Relaxed structures from a DFT study of Sn on Si's site at the Si core of the basal 90° Shockley partial in SiC (P63mc)

They can include metastable forms and reference structures, such as a clean host or a free molecule. Learned potentials proposed many of the starting structures, and made any amorphous part.

The defect in the dipole's cell (C448Si447Sn, charge -2), relaxed in r2SCAN:
896
Lattice="19.5527 -20.1928 -1.5565 17.7566 20.1928 1.5522 0 0 12.3107" pbc="T T T"
Si 8.975 -2.384 -0.185
C 8.891 -5.503 -0.063
C 17.579 -17.967 -0.014
Si 19.37 -17.341 -0.007
C 19.456 -15.449 -0.01
Si 15.942 -14.799 -0.01
Si 21.244 -14.828 -0.012
C 15.974 -12.906 -0.011
C 21.289 -12.922 -0.012
Si 14.21 -12.278 -0.011
Si 19.517 -12.291 -0.011
Si 24.856 -12.311 -0.019
C 14.206 -10.402 -0.012
C 19.522 -10.396 -0.011
C 24.867 -10.398 -0.015
Si 12.431 -9.791 -0.013
Si 17.744 -9.768 -0.011
Si 23.084 -9.757 -0.013
Si 28.433 -9.763 -0.017
C 12.412 -7.917 -0.019
C 17.719 -7.874 -0.011
C 23.074 -7.847 -0.01
C 28.446 -7.834 -0.01
Si 8.884 -7.352 -0.035
Si 14.171 -7.284 -0.012
Si 19.489 -7.242 -0.009
Si 24.855 -7.202 -0.009
Si 30.243 -7.221 -0.012
C 14.13 -5.406 -0.009
C 19.434 -5.351 -0.008
C 24.822 -5.295 -0.002
C 30.281 -5.316 -0.011
Si 10.645 -4.886 -0.02
Si 5.41 -4.809 -0.022
Si 15.874 -4.748 -0.007
Si 21.199 -4.706 -0.009
Si 32.099 -4.701 -0.007
C 10.653 -3.056 -0.009
C 5.492 -2.925 -0.019
C 15.772 -2.858 0.001
C 21.082 -2.81 -0.01
C 32.212 -2.797 0
Si 13.988 -2.254 0.003
Si 3.792 -2.234 0.01
Si 19.263 -2.197 -0.005
Si 24.621 -2.113 0.036
Si 30.443 -2.127 -0.012
C 13.781 -0.366 0.027
C 19.048 -0.311 -0.001
C 36.015 -0.307 -0.005
Si 26.606 -4.627 0.055
C 4.053 -0.345 0.071
Si 5.93 0.248 0.124
Si 11.986 0.23 0.071
C 26.483 -2.724 0.234
Si 27.148 0.589 0.391
Si 9.401 0.208 1.201
C 8.073 -3.027 1.362
Si 25.064 0.549 1.413
C 8.963 2.096 1.413
C 20.232 -17.981 1.533
Si 22.036 -17.364 1.534
C 22.121 -15.466 1.529
C 16.807 -15.434 1.527
Si 23.921 -14.85 1.523
Si 18.586 -14.814 1.527
C 13.328 -12.884 1.529
C 18.629 -12.914 1.528
C 23.959 -12.938 1.522
Si 16.861 -12.286 1.527
Si 22.183 -12.297 1.526
C 11.55 -10.41 1.527
C 16.861 -10.4 1.527
C 22.192 -10.394 1.527
C 27.541 -10.411 1.522
Si 9.775 -9.806 1.524
Si 15.086 -9.779 1.527
Si 20.41 -9.763 1.528
Si 25.761 -9.756 1.525
C 9.765 -7.941 1.511
C 15.062 -7.894 1.525
C 20.39 -7.863 1.529
C 25.763 -7.834 1.529
Si 11.531 -7.325 1.525
Si 16.824 -7.258 1.529
Si 22.166 -7.227 1.529
Si 27.553 -7.194 1.536
C 6.259 -5.455 1.515
C 11.509 -5.464 1.529
C 16.771 -5.372 1.531
C 22.114 -5.332 1.532
Si 8.031 -4.875 1.457
Si 13.242 -4.787 1.529
Si 18.525 -4.727 1.531
Si 23.887 -4.674 1.535
Si 29.389 -4.666 1.531
C 2.893 -2.871 1.541
C 13.167 -2.897 1.541
C 18.409 -2.833 1.534
C 23.75 -2.78 1.549
C 29.455 -2.766 1.526
Si 6.374 -2.355 1.526
Si 11.396 -2.309 1.526
Si 16.608 -2.217 1.541
Si 21.925 -2.173 1.54
Si 33.143 -2.178 1.535
C 21.678 -0.29 1.535
C 33.369 -0.288 1.503
Si 19.884 0.33 1.543
Si 35.164 0.336 1.523
Si 29.926 0.391 1.522
C 14.376 2.177 1.55
C 19.714 2.223 1.543
Si 5.177 2.796 1.541
Si 10.746 2.758 1.516
Si 16.147 2.821 1.545
Si 21.458 2.868 1.542
Si 31.855 2.888 1.54
C 5.249 4.698 1.536
C 10.687 4.66 1.53
C 16.064 4.712 1.542
C 21.391 4.754 1.547
C 31.922 4.777 1.543
Si 7.055 5.308 1.51
Si 12.466 5.313 1.538
Si 17.834 5.355 1.543
Si 28.425 5.458 1.549
C 7.082 7.229 1.526
C 12.445 7.224 1.541
C 17.798 7.25 1.543
C 23.116 7.29 1.549
C 28.427 7.325 1.544
Si 10.655 7.851 1.538
Si 16.013 7.868 1.543
Si 21.34 7.89 1.545
Si 26.652 7.918 1.55
C 10.659 9.769 1.542
C 16.009 9.762 1.544
C 21.329 9.768 1.543
C 26.645 9.779 1.539
Si 14.231 10.398 1.543
Si 19.558 10.397 1.543
Si 24.869 10.385 1.54
C 14.256 12.303 1.546
C 19.574 12.287 1.544
C 24.867 12.252 1.535
Si 16.044 12.927 1.546
Si 21.349 12.901 1.542
C 16.103 14.819 1.549
C 21.392 14.781 1.543
Si 17.897 15.449 1.549
C 27.562 -5.28 1.552
Si 27.645 -2.096 1.641
C 11.152 -0.421 1.592
C 1.345 -0.317 1.551
C 16.386 -0.331 1.559
Si 3.151 0.306 1.569
Si 14.566 0.284 1.583
C 3.353 2.194 1.551
C 30.079 2.285 1.556
C 24.895 2.404 1.554
Si 26.651 3.012 1.612
C 26.657 4.864 1.579
Si 23.142 5.412 1.554
C 18.013 17.343 1.555
Si 16.266 17.994 1.554
C 28.146 -0.237 1.728
C 6.745 -0.521 1.759
C 8.277 -0.526 2.473
Si 8.809 -2.354 2.905
Si 8.884 -7.339 3.045
C 8.88 -5.479 3.02
Si 10.619 -4.83 3.049
Si 24.676 -2.117 3.049
C 30.819 -0.255 3.013
C 24.399 -0.232 3.006
Si 32.563 0.359 3.049
Si 7.938 2.722 2.972
C 7.954 4.643 3.026
C 17.574 -17.967 3.065
Si 19.364 -17.344 3.066
C 19.454 -15.449 3.067
Si 15.951 -14.789 3.067
Si 21.243 -14.824 3.067
C 15.981 -12.9 3.068
C 21.288 -12.92 3.065
Si 14.212 -12.281 3.069
Si 19.516 -12.291 3.067
Si 24.858 -12.313 3.058
C 14.208 -10.406 3.067
C 19.521 -10.396 3.067
C 24.868 -10.4 3.064
Si 12.434 -9.797 3.065
Si 17.743 -9.769 3.067
Si 23.085 -9.757 3.066
Si 28.434 -9.765 3.063
C 12.418 -7.927 3.059
C 17.718 -7.875 3.067
C 23.076 -7.845 3.067
C 28.447 -7.84 3.073
Si 14.173 -7.285 3.063
Si 19.487 -7.243 3.068
Si 24.859 -7.199 3.068
Si 30.239 -7.213 3.074
C 14.132 -5.408 3.064
C 19.431 -5.353 3.071
C 24.831 -5.288 3.069
C 30.27 -5.297 3.082
Si 5.412 -4.816 3.064
Si 15.873 -4.747 3.07
Si 21.195 -4.707 3.071
Si 32.094 -4.703 3.073
Si 26.624 -4.623 3.08
C 5.499 -2.94 3.072
C 10.576 -2.937 3.056
C 15.768 -2.854 3.077
C 21.068 -2.816 3.074
C 32.19 -2.809 3.076
C 26.57 -2.691 3.103
Si 3.788 -2.245 3.08
Si 13.979 -2.248 3.085
Si 19.256 -2.199 3.076
Si 30.418 -2.117 3.068
C 3.974 -0.35 3.11
C 13.695 -0.367 3.14
C 19.037 -0.314 3.074
C 36.003 -0.304 3.076
Si 5.762 0.245 3.144
Si 0.505 0.325 3.095
Si 17.24 0.311 3.087
Si 22.544 0.362 3.053
C 6.066 2.133 3.067
C 11.657 2.119 3.086
C 17.062 2.205 3.082
C 22.343 2.251 3.083
C 32.708 2.252 3.075
C 27.517 2.381 3.149
Si 13.446 2.781 3.089
Si 18.817 2.844 3.08
Si 24.06 2.938 3.105
Si 34.487 2.87 3.078
Si 29.273 2.994 3.091
C 13.374 4.68 3.08
C 18.737 4.732 3.081
C 24.024 4.81 3.104
C 29.299 4.849 3.083
Si 9.756 5.276 3.064
Si 15.154 5.333 3.082
Si 20.496 5.376 3.084
Si 31.072 5.432 3.082
Si 25.778 5.452 3.111
C 9.761 7.206 3.075
C 15.123 7.236 3.082
C 20.461 7.265 3.084
C 25.768 7.319 3.094
Si 7.979 7.861 3.069
Si 13.334 7.856 3.082
Si 18.682 7.878 3.082
Si 23.993 7.908 3.088
Si 29.313 7.918 3.083
C 13.335 9.761 3.083
C 18.673 9.765 3.082
C 23.983 9.774 3.08
Si 11.556 10.412 3.083
Si 16.9 10.397 3.082
Si 22.212 10.393 3.081
C 11.576 12.33 3.088
C 16.922 12.295 3.084
C 22.219 12.272 3.08
Si 13.372 12.943 3.085
Si 18.702 12.918 3.084
Si 23.992 12.871 3.073
C 13.424 14.841 3.089
C 18.758 14.806 3.087
Si 20.542 15.43 3.084
Si 15.232 15.462 3.089
C 15.348 17.359 3.094
Si 18.916 17.982 3.095
Si 11.817 0.22 3.186
Si 27.873 0.568 3.441
Si 8.335 0.216 4.296
C 8.059 -3.006 4.496
Si 29.965 0.535 4.47
C 8.793 2.082 4.503
C 20.229 -17.978 4.606
Si 22.037 -17.357 4.612
C 22.121 -15.463 4.603
C 16.806 -15.437 4.606
Si 23.918 -14.853 4.596
Si 18.587 -14.812 4.608
C 13.325 -12.892 4.608
C 18.628 -12.913 4.606
C 23.959 -12.939 4.598
Si 16.861 -12.285 4.607
Si 22.182 -12.297 4.603
C 11.551 -10.411 4.604
C 16.861 -10.398 4.606
C 22.192 -10.394 4.604
C 27.54 -10.413 4.599
Si 9.776 -9.808 4.599
Si 15.086 -9.777 4.605
Si 20.41 -9.763 4.606
Si 25.761 -9.755 4.602
C 9.767 -7.944 4.584
C 15.061 -7.892 4.604
C 20.392 -7.86 4.606
C 25.762 -7.831 4.606
Si 11.53 -7.323 4.589
Si 16.823 -7.258 4.606
Si 22.169 -7.222 4.607
Si 27.548 -7.185 4.61
C 6.259 -5.461 4.597
C 11.508 -5.459 4.582
C 16.769 -5.372 4.609
C 22.122 -5.325 4.608
C 27.54 -5.254 4.622
Si 8.022 -4.866 4.556
Si 13.248 -4.799 4.603
Si 18.523 -4.727 4.61
Si 23.901 -4.668 4.606
Si 29.345 -4.612 4.607
C 2.897 -2.867 4.621
C 13.182 -2.919 4.613
C 18.404 -2.834 4.613
C 23.8 -2.765 4.599
C 29.344 -2.639 4.602
Si 11.416 -2.364 4.626
Si 6.377 -2.295 4.608
Si 16.607 -2.217 4.617
Si 21.942 -2.172 4.603
Si 33.133 -2.176 4.607
C 1.363 -0.318 4.641
C 16.398 -0.331 4.624
C 21.683 -0.291 4.582
C 33.36 -0.286 4.606
Si 14.59 0.286 4.64
Si 19.884 0.328 4.603
Si 35.161 0.338 4.619
Si 25.11 0.393 4.603
C 3.366 2.19 4.634
C 14.391 2.18 4.623
C 19.711 2.222 4.617
C 24.948 2.292 4.633
C 30.137 2.387 4.62
Si 10.676 2.684 4.597
Si 5.198 2.785 4.631
Si 16.154 2.824 4.621
Si 21.454 2.867 4.619
Si 31.891 2.933 4.619
C 10.653 4.618 4.61
C 5.256 4.689 4.615
C 16.069 4.714 4.62
C 21.388 4.754 4.622
C 26.659 4.839 4.65
C 31.939 4.806 4.619
Si 7.062 5.292 4.587
Si 12.449 5.293 4.617
Si 17.836 5.356 4.62
Si 23.136 5.421 4.629
Si 28.426 5.446 4.632
C 7.084 7.221 4.605
C 12.438 7.212 4.618
C 17.799 7.251 4.621
C 23.112 7.295 4.626
C 28.427 7.317 4.624
Si 10.653 7.85 4.615
Si 16.014 7.868 4.62
Si 21.338 7.893 4.623
Si 26.653 7.917 4.628
C 10.659 9.766 4.619
C 16.009 9.762 4.621
C 21.328 9.769 4.62
C 26.645 9.778 4.617
Si 14.232 10.4 4.621
Si 19.558 10.397 4.621
Si 24.87 10.387 4.617
C 14.257 12.305 4.623
C 19.574 12.286 4.622
C 24.868 12.257 4.612
Si 16.045 12.928 4.624
Si 21.348 12.9 4.62
C 16.104 14.82 4.627
C 21.392 14.779 4.621
Si 17.898 15.451 4.627
C 18.013 17.347 4.634
Si 16.263 17.995 4.632
Si 27.38 -2.061 4.669
C 6.591 -0.401 4.688
Si 3.178 0.301 4.665
Si 26.662 2.976 4.676
C 11.023 -0.535 4.835
C 26.887 -0.226 4.797
C 9.481 -0.554 5.513
Si 8.975 -2.384 5.97
C 17.578 -17.967 6.141
Si 19.37 -17.341 6.149
C 19.456 -15.449 6.145
Si 15.942 -14.799 6.146
Si 21.244 -14.828 6.143
C 15.975 -12.906 6.145
C 21.289 -12.922 6.143
Si 14.21 -12.278 6.145
Si 19.517 -12.291 6.144
Si 24.856 -12.311 6.136
C 14.206 -10.402 6.143
C 19.522 -10.397 6.144
C 24.867 -10.399 6.14
Si 12.431 -9.792 6.142
Si 17.744 -9.768 6.145
Si 23.085 -9.756 6.143
Si 28.434 -9.766 6.138
C 12.412 -7.917 6.136
C 17.719 -7.874 6.145
C 23.076 -7.845 6.145
C 28.447 -7.841 6.143
Si 8.885 -7.352 6.12
Si 14.171 -7.284 6.143
Si 19.488 -7.242 6.146
Si 24.858 -7.199 6.145
Si 30.238 -7.213 6.136
C 8.891 -5.503 6.092
C 14.129 -5.407 6.146
C 19.432 -5.352 6.147
C 30.267 -5.297 6.132
Si 10.645 -4.887 6.136
Si 5.411 -4.809 6.134
Si 15.874 -4.749 6.149
Si 21.197 -4.706 6.145
Si 32.088 -4.695 6.142
C 10.653 -3.056 6.146
C 5.493 -2.925 6.137
C 21.074 -2.811 6.142
C 32.172 -2.789 6.138
Si 19.259 -2.198 6.149
Si 30.38 -2.112 6.124
C 24.225 -0.257 6.105
C 36.015 -0.307 6.148
C 30.638 -0.221 6.08
Si 22.481 0.353 6.13
Si 32.498 0.37 6.127
C 11.683 2.121 6.142
Si 7.946 2.721 6.09
C 7.957 4.644 6.126
Si 9.757 5.281 6.145
Si 7.98 7.86 6.146
C 24.829 -5.286 6.15
Si 26.622 -4.622 6.176
C 15.772 -2.858 6.157
C 26.564 -2.692 6.214
Si 13.988 -2.254 6.159
Si 3.792 -2.234 6.165
Si 24.637 -2.114 6.163
C 13.78 -0.366 6.183
C 4.054 -0.345 6.226
C 19.047 -0.312 6.153
Si 11.986 0.23 6.226
Si 0.499 0.326 6.165
Si 17.235 0.31 6.166
C 6.098 2.141 6.183
C 17.06 2.203 6.162
C 22.336 2.25 6.152
C 32.696 2.252 6.155
C 27.508 2.36 6.227
Si 13.459 2.794 6.153
Si 18.816 2.841 6.159
Si 24.057 2.938 6.155
Si 29.268 2.946 6.176
Si 34.479 2.862 6.156
C 13.38 4.687 6.155
C 18.736 4.73 6.16
C 24.023 4.809 6.159
C 29.291 4.82 6.169
Si 15.157 5.336 6.157
Si 20.496 5.374 6.161
Si 25.78 5.448 6.181
Si 31.064 5.418 6.16
C 9.761 7.207 6.152
C 15.124 7.238 6.158
C 20.461 7.264 6.161
C 25.768 7.316 6.168
Si 13.334 7.856 6.156
Si 18.682 7.878 6.161
Si 23.993 7.907 6.163
Si 29.314 7.918 6.161
C 13.336 9.76 6.157
C 18.673 9.764 6.16
C 23.984 9.774 6.157
Si 11.557 10.409 6.158
Si 16.9 10.397 6.16
Si 22.212 10.392 6.159
C 11.579 12.325 6.161
C 16.923 12.294 6.161
C 22.219 12.271 6.157
Si 13.373 12.944 6.163
Si 18.703 12.918 6.161
Si 23.993 12.868 6.153
C 13.425 14.841 6.166
C 18.76 14.807 6.163
Si 20.543 15.431 6.163
Si 15.231 15.463 6.165
C 15.341 17.36 6.168
Si 18.92 17.982 6.175
Si 5.931 0.248 6.279
Si 27.16 0.543 6.526
Si 9.401 0.208 7.357
C 8.073 -3.027 7.518
Si 8.031 -4.875 7.612
Si 25.07 0.54 7.561
C 8.963 2.096 7.568
C 20.232 -17.981 7.688
Si 22.036 -17.364 7.689
C 22.121 -15.466 7.685
C 16.807 -15.434 7.683
Si 23.921 -14.85 7.678
Si 18.586 -14.814 7.682
C 13.329 -12.882 7.684
C 18.629 -12.914 7.683
C 23.959 -12.938 7.677
Si 16.861 -12.286 7.683
Si 22.183 -12.297 7.681
C 11.55 -10.41 7.682
C 16.861 -10.4 7.683
C 22.192 -10.394 7.681
C 27.541 -10.411 7.677
Si 9.775 -9.806 7.679
Si 15.086 -9.779 7.683
Si 20.409 -9.763 7.683
Si 25.761 -9.757 7.679
C 9.765 -7.942 7.666
C 15.062 -7.894 7.681
C 20.39 -7.863 7.684
C 25.762 -7.835 7.683
Si 11.531 -7.325 7.681
Si 16.824 -7.258 7.684
Si 22.166 -7.227 7.684
Si 27.553 -7.196 7.684
C 6.259 -5.455 7.67
C 11.509 -5.464 7.684
C 16.771 -5.372 7.687
C 22.114 -5.332 7.685
C 27.562 -5.284 7.69
Si 13.242 -4.787 7.685
Si 18.525 -4.727 7.687
Si 23.888 -4.676 7.686
Si 29.389 -4.667 7.685
C 2.893 -2.871 7.696
C 13.167 -2.897 7.697
C 18.41 -2.833 7.69
C 23.752 -2.781 7.679
C 29.457 -2.767 7.688
Si 6.374 -2.355 7.681
Si 11.396 -2.31 7.681
Si 16.608 -2.217 7.697
Si 21.926 -2.174 7.682
Si 33.143 -2.178 7.673
Si 27.647 -2.1 7.716
C 11.152 -0.421 7.747
C 1.345 -0.317 7.705
C 16.387 -0.331 7.714
C 21.68 -0.29 7.684
C 33.368 -0.287 7.654
Si 3.151 0.306 7.724
Si 14.566 0.284 7.739
Si 19.885 0.33 7.695
Si 35.164 0.336 7.677
Si 29.922 0.391 7.684
C 3.353 2.194 7.706
C 14.376 2.177 7.705
C 19.714 2.223 7.696
C 30.079 2.286 7.714
C 24.902 2.394 7.708
Si 5.177 2.796 7.697
Si 10.746 2.758 7.672
Si 16.147 2.82 7.701
Si 21.459 2.867 7.694
Si 31.855 2.888 7.696
C 5.249 4.698 7.691
C 10.687 4.659 7.686
C 16.064 4.712 7.698
C 21.391 4.754 7.7
C 31.922 4.777 7.699
C 26.66 4.857 7.727
Si 7.055 5.307 7.665
Si 12.466 5.313 7.694
Si 17.834 5.354 7.698
Si 23.142 5.411 7.705
Si 28.426 5.457 7.703
C 7.082 7.229 7.682
C 12.446 7.223 7.696
C 17.798 7.25 7.699
C 23.116 7.289 7.702
C 28.427 7.324 7.699
Si 10.655 7.85 7.692
Si 16.013 7.867 7.698
Si 21.34 7.89 7.7
Si 26.652 7.917 7.704
C 10.66 9.766 7.695
C 16.009 9.761 7.699
C 21.329 9.767 7.698
C 26.645 9.779 7.694
Si 14.231 10.397 7.698
Si 19.559 10.397 7.699
Si 24.869 10.385 7.695
C 14.257 12.302 7.699
C 19.575 12.287 7.699
C 24.867 12.252 7.69
Si 16.045 12.927 7.7
Si 21.349 12.901 7.697
C 16.104 14.819 7.702
C 21.393 14.781 7.698
Si 17.898 15.449 7.703
C 18.014 17.343 7.708
Si 16.267 17.994 7.704
Si 26.656 3.004 7.755
C 6.745 -0.521 7.915
C 28.142 -0.24 7.895
C 8.277 -0.526 8.629
C 26.495 -2.741 9.08
Si 8.809 -2.355 9.061
Si 7.938 2.722 9.128
C 17.575 -17.968 9.221
Si 19.364 -17.344 9.222
C 19.454 -15.449 9.223
Si 15.951 -14.79 9.222
Si 21.243 -14.824 9.223
C 15.981 -12.9 9.223
C 21.288 -12.92 9.22
Si 14.213 -12.28 9.225
Si 19.516 -12.291 9.222
Si 24.858 -12.313 9.214
C 14.208 -10.405 9.222
C 19.521 -10.396 9.222
C 24.868 -10.399 9.219
Si 12.434 -9.796 9.22
Si 17.743 -9.769 9.222
Si 23.084 -9.759 9.221
Si 28.433 -9.763 9.219
C 12.418 -7.927 9.214
C 17.719 -7.875 9.223
C 23.073 -7.849 9.223
C 28.446 -7.835 9.227
Si 8.884 -7.339 9.201
Si 14.174 -7.285 9.218
Si 19.488 -7.243 9.223
Si 24.855 -7.205 9.223
Si 30.243 -7.222 9.222
C 8.88 -5.479 9.175
C 14.132 -5.407 9.219
C 19.433 -5.352 9.226
C 24.822 -5.302 9.222
C 30.283 -5.317 9.224
Si 5.411 -4.816 9.22
Si 10.619 -4.83 9.204
Si 15.874 -4.747 9.226
Si 21.198 -4.707 9.225
Si 32.106 -4.709 9.221
Si 26.608 -4.639 9.2
C 5.498 -2.94 9.228
C 10.576 -2.937 9.211
C 15.769 -2.854 9.233
C 21.077 -2.815 9.226
C 32.23 -2.816 9.214
Si 3.787 -2.245 9.236
Si 13.979 -2.248 9.241
Si 19.261 -2.198 9.23
Si 24.661 -2.12 9.177
Si 30.478 -2.131 9.202
C 19.039 -0.314 9.228
C 30.824 -0.26 9.167
C 36.003 -0.304 9.229
C 24.392 -0.231 9.157
Si 0.505 0.324 9.25
Si 17.241 0.311 9.241
Si 22.541 0.363 9.203
Si 32.566 0.358 9.203
C 6.066 2.133 9.223
C 11.657 2.119 9.241
C 17.062 2.205 9.237
C 22.341 2.252 9.235
C 32.708 2.252 9.231
Si 13.447 2.781 9.245
Si 18.817 2.844 9.234
Si 34.487 2.869 9.234
Si 29.276 3.001 9.246
C 7.954 4.643 9.182
C 13.374 4.68 9.236
C 18.737 4.732 9.236
C 29.302 4.855 9.239
Si 9.756 5.276 9.22
Si 15.154 5.333 9.238
Si 20.497 5.375 9.238
Si 31.074 5.435 9.238
C 9.761 7.205 9.23
C 15.123 7.236 9.237
C 20.462 7.265 9.238
C 25.769 7.317 9.247
Si 7.979 7.861 9.225
Si 13.334 7.856 9.237
Si 18.682 7.878 9.237
Si 23.994 7.907 9.241
Si 29.314 7.918 9.239
C 13.335 9.761 9.237
C 18.673 9.765 9.237
C 23.984 9.774 9.235
Si 11.556 10.411 9.234
Si 16.9 10.397 9.237
Si 22.212 10.393 9.236
C 11.576 12.33 9.234
C 16.923 12.295 9.239
C 22.219 12.272 9.235
Si 13.372 12.943 9.235
Si 18.702 12.918 9.239
Si 23.992 12.87 9.229
C 13.424 14.84 9.234
C 18.758 14.806 9.241
Si 20.542 15.43 9.239
Si 15.232 15.462 9.239
C 15.348 17.359 9.237
Si 18.916 17.982 9.249
C 3.973 -0.35 9.266
C 13.696 -0.367 9.295
Si 5.762 0.245 9.3
Si 11.817 0.22 9.342
C 27.52 2.408 9.296
Si 24.056 2.945 9.254
C 24.023 4.814 9.253
Si 25.779 5.45 9.262
Si 27.864 0.607 9.595
Si 8.335 0.216 10.451
Si 29.964 0.524 10.623
C 9.766 -7.944 10.739
Si 11.53 -7.323 10.745
C 11.508 -5.458 10.737
Si 8.022 -4.866 10.711
C 8.058 -3.005 10.651
C 21.684 -0.29 10.737
C 8.793 2.082 10.658
Si 7.062 5.293 10.742
C 20.229 -17.978 10.762
Si 22.037 -17.356 10.768
C 22.121 -15.463 10.759
C 16.806 -15.437 10.762
Si 23.918 -14.853 10.752
Si 18.587 -14.812 10.763
C 13.326 -12.89 10.763
C 18.628 -12.913 10.762
C 23.959 -12.939 10.753
Si 16.861 -12.285 10.763
Si 22.182 -12.298 10.758
C 11.551 -10.41 10.759
C 16.861 -10.398 10.762
C 22.192 -10.396 10.76
C 27.54 -10.411 10.754
Si 9.775 -9.808 10.754
Si 15.086 -9.776 10.76
Si 20.41 -9.763 10.761
Si 25.763 -9.753 10.758
C 15.062 -7.892 10.759
C 20.391 -7.86 10.762
C 25.764 -7.828 10.762
Si 16.824 -7.258 10.761
Si 22.169 -7.223 10.762
Si 27.549 -7.173 10.766
C 6.259 -5.461 10.752
C 16.771 -5.372 10.764
C 22.123 -5.325 10.763
C 27.544 -5.223 10.777
Si 13.248 -4.799 10.758
Si 18.526 -4.726 10.765
Si 23.904 -4.671 10.762
Si 29.395 -4.653 10.761
C 2.895 -2.866 10.776
C 13.182 -2.919 10.768
C 18.409 -2.834 10.768
C 23.813 -2.765 10.756
C 29.569 -2.734 10.753
Si 11.416 -2.364 10.781
Si 6.377 -2.295 10.764
Si 16.61 -2.217 10.772
Si 21.948 -2.17 10.759
Si 33.148 -2.179 10.762
Sn 27.494 -2.062 10.818
C 6.591 -0.401 10.843
C 1.361 -0.318 10.796
C 16.4 -0.331 10.779
C 33.365 -0.287 10.76
Si 3.177 0.301 10.82
Si 14.591 0.286 10.795
Si 19.885 0.328 10.758
Si 35.163 0.338 10.774
Si 25.068 0.431 10.76
C 3.366 2.19 10.79
C 14.391 2.18 10.778
C 19.71 2.222 10.772
C 24.927 2.319 10.788
C 30.134 2.382 10.777
Si 10.676 2.684 10.753
Si 5.198 2.785 10.786
Si 16.154 2.824 10.776
Si 21.453 2.868 10.773
Si 31.889 2.931 10.775
Si 26.656 2.982 10.832
C 10.653 4.619 10.766
C 5.256 4.689 10.771
C 16.069 4.714 10.775
C 21.388 4.755 10.777
C 26.657 4.844 10.806
C 31.939 4.805 10.775
Si 12.449 5.294 10.772
Si 17.837 5.356 10.775
Si 23.136 5.423 10.783
Si 28.426 5.449 10.788
C 7.084 7.221 10.76
C 12.437 7.213 10.773
C 17.799 7.251 10.776
C 23.113 7.297 10.78
C 28.427 7.319 10.78
Si 10.653 7.851 10.77
Si 16.014 7.868 10.775
Si 21.338 7.893 10.778
Si 26.653 7.917 10.783
C 10.659 9.769 10.773
C 16.009 9.763 10.776
C 21.327 9.769 10.776
C 26.644 9.778 10.772
Si 14.231 10.4 10.775
Si 19.557 10.397 10.776
Si 24.87 10.387 10.773
C 14.256 12.306 10.776
C 19.573 12.286 10.777
C 24.868 12.257 10.767
Si 16.044 12.928 10.778
Si 21.348 12.9 10.775
C 16.103 14.821 10.779
C 21.391 14.779 10.776
Si 17.897 15.451 10.781
C 18.012 17.347 10.787
Si 16.262 17.995 10.782
C 11.023 -0.535 10.991
C 26.834 -0.048 10.965
C 9.481 -0.554 11.668
C 30.649 -0.229 12.235
Si 7.946 2.721 12.245
C 24.217 -0.252 12.269
Si 0.499 0.326 12.321
Si 17.236 0.31 12.322
Si 22.475 0.355 12.291
Si 32.504 0.369 12.282
C 6.098 2.141 12.338
C 11.683 2.122 12.297
C 17.06 2.203 12.318
C 22.331 2.252 12.31
C 32.698 2.251 12.31
Si 13.459 2.794 12.309
Si 18.817 2.841 12.315
Si 34.479 2.862 12.311
Si 24.048 2.951 12.313
Si 29.267 2.954 12.334
C 7.957 4.645 12.281
C 13.38 4.687 12.311
C 18.737 4.73 12.315
C 24.02 4.817 12.318
C 29.293 4.826 12.324
Si 9.757 5.282 12.3
Si 15.157 5.336 12.312
Si 20.497 5.374 12.317
Si 31.065 5.421 12.315
Si 25.779 5.451 12.338
C 9.762 7.209 12.307
C 15.125 7.238 12.314
C 20.462 7.264 12.317
C 25.768 7.317 12.324
Si 7.98 7.861 12.302
Si 13.335 7.856 12.311
Si 18.683 7.878 12.316
Si 23.993 7.907 12.319
Si 29.314 7.918 12.316
C 13.336 9.76 12.313
C 18.673 9.765 12.315
C 23.984 9.774 12.313
Si 11.557 10.408 12.313
Si 16.899 10.398 12.316
Si 22.212 10.393 12.314
C 11.58 12.322 12.316
C 16.922 12.295 12.317
C 22.218 12.271 12.313
Si 13.374 12.942 12.318
Si 18.702 12.919 12.316
Si 23.993 12.868 12.308
C 13.428 14.84 12.321
C 18.758 14.807 12.319
Si 20.542 15.431 12.318
Si 15.234 15.463 12.32
C 15.351 17.359 12.324
Si 18.918 17.982 12.33
C 27.505 2.395 12.399
